Relaxed structures from a DFT study of one Ni atom on free-standing monolayer 1H-MoS2 with three empty S columns about one ring

They can include metastable forms and reference structures, such as a clean host or a free molecule. Learned potentials proposed many of the starting structures, and made any amorphous part.

A slab (Mo27NiS48), relaxed in r2SCAN+rVV10:
76
Lattice="14.2758 8.2421 0 -14.2758 8.2421 0 0 0 17" pbc="T T F"
S 0.04 3.408 6.901
S -3.139 3.584 6.948
S -11.384 6.573 6.921
S 9.602 9.168 6.948
S -2.933 14.745 6.901
S 3.147 3.574 6.953
S -6.369 3.677 6.966
S 6.36 3.671 6.959
S -1.575 6.324 6.968
S -4.776 6.4 6.961
S 1.589 6.357 6.957
S 4.772 6.407 6.957
S 8.011 6.443 6.968
S -8.027 6.45 6.975
S -3.162 9.147 6.956
S 0.001 9.14 6.959
S -9.644 9.177 6.957
S -6.368 9.165 6.96
S 3.154 9.174 6.96
S 6.344 9.178 6.961
S -4.712 11.928 6.957
S -1.521 11.971 6.953
S 1.506 12.005 6.957
S 4.676 11.968 6.975
Mo 0.278 1.686 8.457
Mo -3.101 1.79 8.505
Mo 3.027 1.775 8.506
Mo -1.553 4.44 8.504
Mo 1.576 4.487 8.494
Mo -7.986 4.61 8.512
Mo -4.75 4.559 8.504
Mo 4.761 4.563 8.505
Mo -6.385 7.332 8.511
Mo -3.168 7.295 8.507
Mo 0.007 7.282 8.505
Mo 3.17 7.314 8.507
Mo 6.374 7.337 8.508
Mo -12.844 7.417 8.501
Mo -9.667 7.383 8.514
Mo 9.653 7.366 8.504
Mo -7.969 10.083 8.509
Mo -4.75 10.081 8.507
Mo -1.572 10.079 8.505
Mo 1.559 10.102 8.509
Mo 4.733 10.105 8.511
Mo 7.952 10.075 8.504
Mo -6.303 12.837 8.505
Mo -3.099 12.875 8.494
Mo 3.048 12.922 8.514
Mo -0.024 12.976 8.506
Mo -1.322 15.401 8.456
Ni -1.312 0.756 10.01
S -1.571 6.321 10.042
S 1.586 6.347 10.049
S 8.016 6.442 10.043
S -4.704 11.936 10.049
S 0.052 3.372 10.061
S -3.13 3.573 10.054
S 3.14 3.579 10.051
S -6.364 3.674 10.051
S 6.361 3.673 10.054
S -4.773 6.396 10.056
S 4.772 6.404 10.057
S -8.025 6.451 10.051
S -11.39 6.576 10.099
S -3.16 9.149 10.056
S -0.001 9.138 10.054
S -9.645 9.183 10.062
S -6.366 9.169 10.058
S 3.151 9.171 10.058
S 6.35 9.177 10.056
S 9.616 9.165 10.054
S -1.53 11.975 10.05
S 1.5 12.004 10.061
S 4.677 11.966 10.051
S -2.896 14.752 10.06

A slab (Mo27NiS48), relaxed in r2SCAN+rVV10:
76
Lattice="14.2758 8.2421 0 -14.2758 8.2421 0 0 0 17" pbc="T T F"
S -0.003 3.359 6.921
S -11.304 6.591 6.902
S 11.304 6.594 6.901
S -1.536 11.992 6.948
S 1.534 11.992 6.948
S -3.128 3.564 6.956
S 3.124 3.562 6.957
S -6.361 3.692 6.96
S 6.359 3.692 6.96
S -1.575 6.328 6.974
S 1.572 6.327 6.974
S -4.755 6.406 6.96
S 4.752 6.405 6.96
S -7.976 6.459 6.957
S 7.974 6.46 6.957
S -0.001 9.149 6.966
S -9.608 9.2 6.954
S -6.342 9.192 6.957
S -3.156 9.167 6.961
S 3.154 9.167 6.961
S 6.339 9.191 6.957
S 9.605 9.201 6.953
S -4.69 11.979 6.968
S 4.689 11.978 6.969
Mo -0.01 1.674 8.502
Mo -1.563 4.442 8.513
Mo 1.559 4.441 8.513
Mo -7.967 4.626 8.505
Mo -4.749 4.561 8.509
Mo 4.746 4.56 8.509
Mo 7.965 4.627 8.505
Mo -3.159 7.309 8.511
Mo -0.001 7.283 8.511
Mo 3.156 7.308 8.512
Mo 6.354 7.35 8.507
Mo -9.601 7.382 8.495
Mo -6.357 7.35 8.507
Mo 9.6 7.384 8.494
Mo -12.676 7.655 8.459
Mo 12.675 7.664 8.456
Mo -11.227 9.994 8.507
Mo 11.223 9.997 8.506
Mo -7.945 10.103 8.506
Mo -4.735 10.113 8.508
Mo -1.575 10.111 8.504
Mo 1.573 10.11 8.504
Mo 4.733 10.112 8.508
Mo 7.942 10.103 8.506
Mo -3.069 12.939 8.504
Mo -0.001 12.921 8.505
Mo 3.068 12.938 8.505
S -7.986 6.462 10.05
S 7.985 6.462 10.049
S -4.689 11.984 10.043
S 4.688 11.982 10.043
Ni -0.004 14.986 10.009
S -0.003 3.353 10.099
S -3.132 3.56 10.062
S 3.128 3.558 10.062
S -6.364 3.692 10.054
S 6.361 3.691 10.054
S -1.576 6.33 10.051
S 1.573 6.328 10.051
S -4.759 6.406 10.058
S 4.756 6.405 10.058
S -11.327 6.618 10.062
S 11.329 6.622 10.061
S -9.607 9.191 10.051
S -6.344 9.193 10.057
S -3.154 9.172 10.056
S -0.001 9.155 10.05
S 3.152 9.171 10.056
S 6.342 9.192 10.057
S 9.604 9.192 10.051
S -1.531 12.006 10.055
S 1.529 12.005 10.055
